Relaxed structures: CdS0.5625Te0.4375/Cd0.75Mg0.25Se on ZnTe(001)

Each layer is strained to the substrate's lattice, and an alloy is one quasirandom cell.

A superlattice of the two layers (Cd43Mg5S15Se24Te9), relaxed in r2SCAN:
96
Lattice="8.6083 0 0 0 8.6083 0 0 0 36.7826" pbc="T T T"
Cd 0.122 0.041 0.742
Cd 4.172 8.601 0.828
Cd 8.584 4.268 0.944
Cd 4.327 4.305 1.004
S 2.116 0.038 2.333
S 2.127 4.275 2.344
Te 6.484 0.027 2.398
S 6.482 4.265 2.427
Cd 2.044 6.462 3.671
Cd 2.144 2.158 3.8
Cd 6.601 6.314 3.945
Cd 6.454 2.276 4.065
S 0.086 2.176 5.338
S 4.212 2.18 5.338
S 0.11 6.439 5.354
Te 4.227 6.445 5.415
Cd 0.139 0.007 6.738
Cd 0.155 4.303 6.775
Cd 4.151 0.192 6.942
Cd 4.134 4.127 6.981
S 2.08 0.063 8.44
Te 6.513 0.076 8.44
Te 6.51 4.245 8.453
S 2.076 4.251 8.456
Cd 2.129 6.458 9.77
Cd 2.005 2.164 9.954
Cd 6.43 6.474 10.124
Cd 6.635 2.152 10.32
S 0.129 2.199 11.72
Te 4.215 2.184 11.71
Te 0.092 6.435 11.72
Te 4.174 6.415 11.727
Cd 0.187 0.17 13.241
Cd 4.101 0.001 13.436
Cd 0.039 4.156 13.376
Cd 4.286 4.288 13.569
Te 6.508 0.059 14.862
S 2.094 4.248 14.921
S 6.523 4.229 14.853
S 2.076 0.071 14.967
Cd 1.994 6.45 16.246
Cd 6.634 6.301 16.337
Cd 2.137 2.181 16.447
Cd 6.458 2.29 16.541
S 0.022 2.185 17.91
S 4.275 2.234 17.906
S 0.034 6.424 17.893
Te 4.284 6.369 17.851
Cd 4.308 0.115 19.344
Cd 0.003 8.604 19.263
Mg 4.278 4.122 19.448
Cd 0.04 4.308 19.352
Se 6.429 4.281 20.839
Se 2.136 0.013 20.869
Se 6.479 0.019 20.859
Se 2.19 4.283 20.907
Cd 6.46 2.156 22.426
Cd 6.426 6.448 22.377
Cd 2.188 6.467 22.42
Cd 2.157 2.134 22.455
Se 8.596 6.455 23.915
Se 4.317 2.144 24.007
Se 8.603 2.147 23.964
Se 4.324 6.457 24.011
Mg 4.323 -0.001 25.433
Mg 4.322 4.298 25.427
Cd 8.595 4.316 25.482
Cd 8.594 8.59 25.489
Se 2.22 4.303 26.911
Se 2.222 8.606 26.921
Se 6.388 0.049 26.969
Se 6.391 4.247 26.962
Cd 6.428 6.452 28.449
Mg 6.439 2.148 28.459
Cd 2.19 2.154 28.474
Cd 2.181 6.451 28.466
Se 8.563 2.14 29.915
Se 4.373 2.195 29.999
Se 4.31 6.412 30.044
Se 8.604 6.463 29.963
Cd 0 0.013 31.509
Cd 4.313 0.009 31.515
Mg 4.33 4.293 31.487
Cd 8.581 4.286 31.482
Se 2.203 4.305 32.921
Se 6.403 4.31 33.004
Se 2.154 8.607 33.058
Se 6.462 8.601 33.073
Cd 2.189 2.21 34.53
Cd 2.158 6.396 34.543
Cd 6.425 2.171 34.58
Cd 6.453 6.436 34.606
Se 0.022 2.217 36.05
Se 4.285 2.198 36.146
Se 0.025 6.402 36.117
Se 4.281 6.403 36.14
